Relaxed structures from a DFT study of the CsCl-type NiAl(110) / Si-terminated fluorite CoSi2(111) junction

They can include metastable forms and reference structures, such as a clean host or a free molecule. Learned potentials proposed many of the starting structures, and made any amorphous part.

The stack (38 Al, 32 Co, 38 Ni and 64 Si atoms), relaxed in r2SCAN under constraints:
172
Lattice="9.7212 0 0 -1.5738 9.8057 0 0 0 34" pbc="T T F"
Ni 3.547 0.613 6.5
Al 8.408 0.613 6.5
Ni 0.92 1.839 6.5
Al 5.781 1.839 6.5
Al 3.154 3.064 6.5
Ni 8.014 3.064 6.5
Al 0.527 4.29 6.5
Ni 5.387 4.29 6.5
Ni 2.76 5.516 6.5
Al 7.621 5.516 6.5
Ni 0.133 6.741 6.5
Al 4.994 6.741 6.5
Al 2.367 7.967 6.5
Ni 7.227 7.967 6.5
Al -0.26 9.193 6.5
Ni 4.6 9.193 6.5
Ni 0 0 8.508
Al 4.861 0 8.508
Al 2.234 1.226 8.508
Ni 7.094 1.226 8.508
Al -0.393 2.451 8.508
Ni 4.467 2.451 8.508
Ni 1.84 3.677 8.508
Al 6.701 3.677 8.508
Ni -0.787 4.903 8.508
Al 4.074 4.903 8.508
Al 1.447 6.129 8.508
Ni 6.307 6.129 8.508
Al -1.18 7.354 8.508
Ni 3.68 7.354 8.508
Ni 1.053 8.58 8.508
Al 5.914 8.58 8.508
Ni 3.553 0.579 10.475
Al 8.395 0.618 10.537
Ni 0.876 1.844 10.465
Al 5.793 1.841 10.5
Al 3.133 3.071 10.495
Ni 7.997 3.071 10.537
Al 0.526 4.292 10.471
Ni 2.753 5.503 10.543
Al 7.593 5.531 10.514
Ni 0.16 6.743 10.528
Al 4.992 6.731 10.548
Al 2.407 7.934 10.531
Ni 7.226 7.985 10.546
Al -0.269 9.177 10.495
Ni 4.622 9.185 10.495
Ni 5.384 4.277 10.553
Al 2.198 1.226 12.374
Ni 4.42 2.387 12.43
Ni -0.739 4.902 12.396
Al 3.3 9.786 12.444
Al 9.254 2.441 12.537
Ni 1.757 3.764 12.5
Ni 6.31 6.156 12.54
Ni 1.098 8.587 12.489
Al 5.885 8.631 12.531
Ni -1.537 9.742 12.534
Ni 7.028 1.283 12.575
Al 6.755 3.777 12.636
Al 4.145 4.859 12.57
Al 1.461 6.167 12.616
Al -1.149 7.283 12.563
Ni 3.776 7.333 12.692
Ni 3.538 0.689 14.295
Ni 0.906 1.686 14.326
Al 2.917 2.99 14.354
Ni 7.031 7.723 14.411
Al 8.508 0.46 14.522
Al 5.635 2.214 14.512
Al 0.314 4.307 14.477
Ni 3.001 5.57 14.539
Al -0.142 9.052 14.487
Ni 4.532 9.469 14.481
Al 2.373 7.993 14.585
Ni 5.669 4.942 14.82
Si 4.825 7.197 15.075
Si 4.058 3.942 16.243
Si 7.516 4.833 16.157
Si 1.391 6.089 16.178
Si 6.833 0.976 16.338
Si 7.99 8.441 16.326
Si 0.605 2.464 16.355
Si 1.914 9.758 16.383
Co 2.815 2.077 16.791
Co 6.106 3.12 16.838
Co 6.441 6.831 16.8
Co 0.453 8.116 16.842
Co -0.101 4.53 16.854
Co 3.657 6.038 16.912
Co 4.005 8.945 16.905
Co 8.999 0.768 16.973
Si 1.377 0.373 17.737
Si 8.236 2.819 17.706
Si 2.033 4.12 17.724
Si -0.969 6.485 17.684
Si 4.846 1.453 17.77
Si 6.064 8.893 17.823
Si 5.492 5.121 17.858
Si 2.469 7.68 17.855
Si 2.717 2.007 19.205
Si -0.126 4.445 19.217
Si 6.745 6.863 19.238
Si 0.455 8.116 19.244
Si 8.985 0.766 19.281
Si 6.158 3.171 19.253
Si 3.359 5.698 19.265
Si 3.95 9.274 19.271
Co 1.373 0.348 20.014
Co 4.804 1.514 20.004
Co 8.25 2.789 20.012
Co 1.994 4.025 19.983
Co -0.883 6.458 19.989
Co 6.058 8.891 20.049
Co 5.424 5.197 20.074
Co 2.549 7.672 20.077
Si 0.635 2.37 20.844
Si 6.902 1.117 20.855
Si 4.07 3.536 20.859
Si 7.53 4.793 20.861
Si 1.206 6.009 20.855
Si 4.682 7.241 20.86
Si 8.158 8.489 20.856
Si 1.866 9.705 20.87
Si 1.349 0.317 22.352
Si 4.797 1.543 22.352
Si 8.246 2.768 22.352
Si 1.974 3.994 22.352
Si 5.422 5.22 22.352
Si -0.85 6.445 22.352
Si 2.599 7.671 22.352
Si 6.047 8.897 22.352
Co 6.894 1.112 23.152
Co 0.621 2.338 23.152
Co 4.07 3.564 23.152
Co 7.519 4.789 23.152
Co 1.246 6.015 23.152
Co 4.695 7.241 23.152
Co 8.144 8.466 23.152
Co 1.871 9.692 23.152
Si 8.99 0.682 23.952
Si 2.717 1.907 23.952
Si 6.166 3.133 23.952
Si -0.106 4.359 23.952
Si 3.342 5.585 23.952
Si 6.791 6.81 23.952
Si 0.519 8.036 23.952
Si 3.967 9.262 23.952
Si 6.895 1.106 25.456
Si 0.622 2.332 25.456
Si 4.071 3.558 25.456
Si 7.52 4.784 25.456
Si 1.247 6.009 25.456
Si 4.696 7.235 25.456
Si 8.145 8.461 25.456
Si 1.872 9.686 25.456
Co 8.991 0.676 26.256
Co 2.719 1.902 26.256
Co 6.167 3.127 26.256
Co -0.105 4.353 26.256
Co 3.343 5.579 26.256
Co 6.792 6.805 26.256
Co 0.52 8.03 26.256
Co 3.968 9.256 26.256
Si 1.366 0.246 27.055
Si 4.815 1.471 27.055
Si 8.263 2.697 27.055
Si 1.991 3.923 27.055
Si 5.44 5.148 27.055
Si -0.833 6.374 27.055
Si 2.616 7.6 27.055
Si 6.065 8.826 27.055

The stack (40 Al, 31 Co, 40 Ni and 62 Si atoms), relaxed in r2SCAN under constraints:
173
Lattice="9.7212 0 0 -1.5738 9.8057 0 0 0 34" pbc="T T F"
Ni 3.547 0.613 6.5
Al 8.408 0.613 6.5
Ni 0.92 1.839 6.5
Al 5.781 1.839 6.5
Al 3.154 3.064 6.5
Ni 8.014 3.064 6.5
Al 0.527 4.29 6.5
Ni 5.387 4.29 6.5
Ni 2.76 5.516 6.5
Al 7.621 5.516 6.5
Ni 0.133 6.741 6.5
Al 4.994 6.741 6.5
Al 2.367 7.967 6.5
Ni 7.227 7.967 6.5
Al -0.26 9.193 6.5
Ni 4.6 9.193 6.5
Ni 0 0 8.508
Al 4.861 0 8.508
Al 2.234 1.226 8.508
Ni 7.094 1.226 8.508
Al -0.393 2.451 8.508
Ni 4.467 2.451 8.508
Ni 1.84 3.677 8.508
Al 6.701 3.677 8.508
Ni -0.787 4.903 8.508
Al 4.074 4.903 8.508
Al 1.447 6.129 8.508
Ni 6.307 6.129 8.508
Al -1.18 7.354 8.508
Ni 3.68 7.354 8.508
Ni 1.053 8.58 8.508
Al 5.914 8.58 8.508
Ni 3.58 0.581 10.547
Al 8.388 0.647 10.524
Ni 0.929 1.838 10.492
Al 5.794 1.849 10.508
Al 3.157 3.053 10.511
Ni 8.005 3.09 10.517
Al 0.538 4.283 10.541
Ni 5.39 4.314 10.535
Ni 2.791 5.495 10.501
Al 7.618 5.528 10.508
Ni 0.155 6.72 10.501
Al 4.996 6.759 10.509
Al 2.395 7.95 10.505
Ni 7.206 8.012 10.474
Al -0.26 9.196 10.466
Ni 4.567 9.216 10.557
Al 8.487 7.37 12.41
Ni 1.025 8.53 12.413
Al 2.244 1.173 12.509
Al -0.358 2.495 12.459
Ni 4.499 2.462 12.454
Al 1.502 6.072 12.477
Ni 6.309 6.188 12.517
Ni 3.716 7.354 12.531
Al 5.911 8.631 12.493
Ni -1.532 9.804 12.484
Ni 7.03 1.316 12.587
Ni 1.935 3.607 12.601
Al 6.644 3.741 12.572
Al 4.14 4.884 12.59
Ni 8.868 4.944 12.577
Al 4.844 0.044 12.715
Ni 0.083 6.812 14.263
Al 8.497 0.735 14.411
Ni 8.086 3.134 14.372
Al 2.258 7.925 14.41
Ni 7.215 7.956 14.406
Ni 0.857 1.831 14.467
Al 3.241 2.756 14.48
Al 0.618 4.402 14.534
Ni 2.876 5.526 14.467
Al -0.297 9.154 14.492
Al 5.039 6.763 14.604
Ni 4.88 9.265 14.59
Al 7.504 5.484 14.725
Al 5.918 1.988 14.815
Ni 5.056 4.315 15.239
Ni 4.279 0.33 15.391
Si 2.23 0.92 16.171
Si 9.152 3.05 16.321
Si 2.881 4.407 16.415
Si -0.092 6.673 16.417
Si 3.755 8.376 16.416
Si 6.633 9.09 16.354
Co 1.272 8.477 16.735
Co 0.075 0.946 16.848
Co 3.841 2.381 16.848
Co 6.921 3.447 16.778
Co 4.208 6.159 16.88
Co 7.433 6.973 16.884
Co 0.775 4.704 17.079
Si 7.717 1.507 17.719
Si 4.994 4.129 17.749
Si 8.308 5.039 17.746
Si 2.098 6.477 17.73
Si -0.824 8.733 17.707
Si 4.285 0.308 17.757
Si 1.545 2.671 17.76
Si 5.529 7.629 17.902
Si 0.113 1.041 19.207
Si 3.613 2.345 19.222
Si 6.995 3.492 19.197
Si 7.621 7.118 19.25
Si 1.328 8.451 19.169
Si 0.744 4.745 19.333
Si 4.166 5.993 19.264
Si 4.797 9.638 19.269
Co 4.281 0.285 19.992
Co 7.725 1.481 19.97
Co 1.495 2.685 20.011
Co 4.937 3.997 20.024
Co 8.347 5.124 20.036
Co 2.083 6.445 20.011
Co -0.757 8.812 19.98
Co 5.528 7.653 20.071
Si 2.181 0.661 20.841
Si 9.103 3.111 20.837
Si 2.818 4.391 20.835
Si -0.019 6.812 20.846
Si 5.637 1.949 20.851
Si 6.267 5.629 20.868
Si 3.426 8.075 20.875
Si 6.904 9.29 20.866
Si 4.285 0.278 22.343
Si 7.733 1.504 22.343
Si 1.461 2.73 22.343
Si 4.91 3.955 22.343
Si 8.358 5.181 22.343
Si 2.086 6.407 22.343
Si 5.535 7.633 22.343
Si -0.738 8.858 22.343
Co 2.188 0.709 23.142
Co 5.637 1.934 23.142
Co 9.086 3.16 23.142
Co 2.813 4.386 23.142
Co 6.262 5.612 23.142
Co -0.01 6.837 23.142
Co 3.438 8.063 23.142
Co 6.887 9.289 23.142
Si 0.092 1.139 23.942
Si 3.541 2.365 23.942
Si 6.99 3.591 23.942
Si 0.717 4.816 23.942
Si 4.166 6.042 23.942
Si 7.615 7.268 23.942
Si 1.342 8.493 23.942
Si 4.791 9.719 23.942
Si 2.187 0.715 25.447
Si 5.636 1.94 25.447
Si 9.085 3.166 25.447
Si 2.812 4.392 25.447
Si 6.261 5.617 25.447
Si -0.012 6.843 25.447
Si 3.437 8.069 25.447
Si 6.886 9.294 25.447
Co 0.091 1.145 26.246
Co 3.54 2.371 26.246
Co 6.988 3.596 26.246
Co 0.716 4.822 26.246
Co 4.165 6.048 26.246
Co 7.613 7.274 26.246
Co 1.341 8.499 26.246
Co 4.79 9.725 26.246
Si 4.267 0.35 27.046
Si 7.716 1.575 27.046
Si 1.443 2.801 27.046
Si 4.892 4.027 27.046
Si 8.341 5.252 27.046
Si 2.068 6.478 27.046
Si 5.517 7.704 27.046
Si -0.755 8.93 27.046

One of the parted halves (40 Al and 40 Ni atoms), relaxed in r2SCAN with the first 32 atoms held:
80
Lattice="9.7212 0 0 -1.5738 9.8057 0 0 0 34" pbc="T T F"
Ni 3.547 0.613 6.5
Al 8.408 0.613 6.5
Ni 0.92 1.839 6.5
Al 5.781 1.839 6.5
Al 3.154 3.064 6.5
Ni 8.014 3.064 6.5
Al 0.527 4.29 6.5
Ni 5.387 4.29 6.5
Ni 2.76 5.516 6.5
Al 7.621 5.516 6.5
Ni 0.133 6.741 6.5
Al 4.994 6.741 6.5
Al 2.367 7.967 6.5
Ni 7.227 7.967 6.5
Al -0.26 9.193 6.5
Ni 4.6 9.193 6.5
Ni 0 0 8.508
Al 4.861 0 8.508
Al 2.234 1.226 8.508
Ni 7.094 1.226 8.508
Al -0.393 2.451 8.508
Ni 4.467 2.451 8.508
Ni 1.84 3.677 8.508
Al 6.701 3.677 8.508
Ni -0.787 4.903 8.508
Al 4.074 4.903 8.508
Al 1.447 6.129 8.508
Ni 6.307 6.129 8.508
Al -1.18 7.354 8.508
Ni 3.68 7.354 8.508
Ni 1.053 8.58 8.508
Al 5.914 8.58 8.508
Ni 3.547 0.613 10.517
Al 8.408 0.613 10.506
Ni 0.92 1.838 10.516
Al 5.78 1.839 10.506
Al 3.154 3.065 10.506
Ni 8.014 3.064 10.516
Al 0.527 4.29 10.506
Ni 5.387 4.29 10.517
Ni 2.761 5.516 10.517
Al 7.621 5.516 10.506
Ni 0.133 6.741 10.516
Al 4.994 6.742 10.506
Al 2.367 7.967 10.506
Ni 7.228 7.967 10.517
Al -0.26 9.193 10.506
Ni 4.6 9.193 10.516
Ni 0.001 0 12.492
Al 4.86 0.001 12.527
Al 2.234 1.226 12.527
Ni 7.094 1.227 12.492
Al -0.393 2.452 12.526
Ni 4.467 2.452 12.492
Ni 1.841 3.677 12.492
Al 6.701 3.678 12.527
Ni -0.786 4.903 12.491
Al 4.074 4.904 12.528
Al 1.447 6.129 12.527
Ni 6.307 6.129 12.492
Al -1.18 7.354 12.527
Ni 3.68 7.355 12.492
Ni 1.054 8.58 12.492
Al 5.914 8.581 12.527
Ni 3.547 0.613 14.427
Ni 0.921 1.839 14.426
Ni 8.015 3.065 14.425
Ni 5.387 4.291 14.426
Ni 2.76 5.516 14.427
Ni 0.134 6.741 14.426
Ni 7.227 7.968 14.425
Ni 4.6 9.194 14.426
Al 8.408 0.613 14.579
Al 5.781 1.839 14.58
Al 3.154 3.065 14.581
Al 0.527 4.29 14.579
Al 7.621 5.516 14.579
Al 4.994 6.742 14.58
Al 2.367 7.968 14.58
Al -0.26 9.193 14.58

One of the parted halves (32 Co and 64 Si atoms), relaxed in r2SCAN with the first 48 atoms held:
96
Lattice="9.7212 0 0 -1.5738 9.8057 0 0 0 34" pbc="T T F"
Si 4.126 0.208 22.536
Si 7.575 1.434 22.536
Si 1.302 2.659 22.536
Si 4.751 3.885 22.536
Si 8.2 5.111 22.536
Si 1.927 6.337 22.536
Si 5.376 7.562 22.536
Si -0.896 8.788 22.536
Co 2.03 0.638 23.335
Co 5.479 1.864 23.335
Co 8.927 3.09 23.335
Co 2.655 4.316 23.335
Co 6.104 5.541 23.335
Co -0.169 6.767 23.335
Co 3.28 7.993 23.335
Co 6.729 9.218 23.335
Si -0.066 1.069 24.135
Si 3.383 2.295 24.135
Si 6.831 3.52 24.135
Si 0.559 4.746 24.135
Si 4.008 5.972 24.135
Si 7.456 7.197 24.135
Si 1.184 8.423 24.135
Si 4.633 9.649 24.135
Si 2.029 0.644 25.639
Si 5.478 1.87 25.639
Si 8.926 3.096 25.639
Si 2.654 4.321 25.639
Si 6.103 5.547 25.639
Si -0.17 6.773 25.639
Si 3.279 7.998 25.639
Si 6.728 9.224 25.639
Co -0.067 1.075 26.439
Co 3.381 2.3 26.439
Co 6.83 3.526 26.439
Co 0.558 4.752 26.439
Co 4.006 5.977 26.439
Co 7.455 7.203 26.439
Co 1.183 8.429 26.439
Co 4.631 9.655 26.439
Si 4.109 0.279 27.238
Si 7.558 1.505 27.238
Si 1.285 2.731 27.238
Si 4.734 3.956 27.238
Si 8.183 5.182 27.238
Si 1.91 6.408 27.238
Si 5.359 7.634 27.238
Si -0.914 8.859 27.238
Si 2.048 0.567 16.432
Si 5.497 1.792 16.43
Si 8.946 3.019 16.432
Si 2.674 4.245 16.43
Si 6.123 5.469 16.43
Si -0.151 6.696 16.431
Si 3.297 7.922 16.431
Si 6.748 9.148 16.43
Co -0.047 0.996 17.127
Co 3.401 2.221 17.126
Co 6.85 3.446 17.126
Co 0.577 4.673 17.126
Co 4.028 5.899 17.126
Co 7.475 7.124 17.126
Co 1.202 8.349 17.127
Co 4.652 9.575 17.126
Si 4.13 0.196 17.929
Si 7.578 1.422 17.93
Si 1.306 2.649 17.93
Si 4.755 3.873 17.929
Si 8.203 5.099 17.929
Si 1.932 6.325 17.929
Si 5.38 7.551 17.93
Si -0.894 8.777 17.93
Si -0.046 0.991 19.424
Si 3.403 2.216 19.423
Si 6.852 3.442 19.423
Si 0.579 4.668 19.423
Si 4.028 5.894 19.423
Si 7.476 7.119 19.423
Si 1.203 8.345 19.423
Si 4.653 9.571 19.423
Co 4.129 0.197 20.234
Co 7.578 1.423 20.235
Co 1.306 2.649 20.234
Co 4.755 3.874 20.234
Co 8.203 5.1 20.234
Co 1.931 6.325 20.234
Co 5.38 7.551 20.235
Co -0.893 8.777 20.234
Si 2.033 0.629 21.026
Si 5.482 1.854 21.026
Si 8.931 3.08 21.026
Si 2.659 4.306 21.026
Si 6.107 5.531 21.026
Si -0.166 6.757 21.026
Si 3.283 7.983 21.026
Si 6.732 9.209 21.027
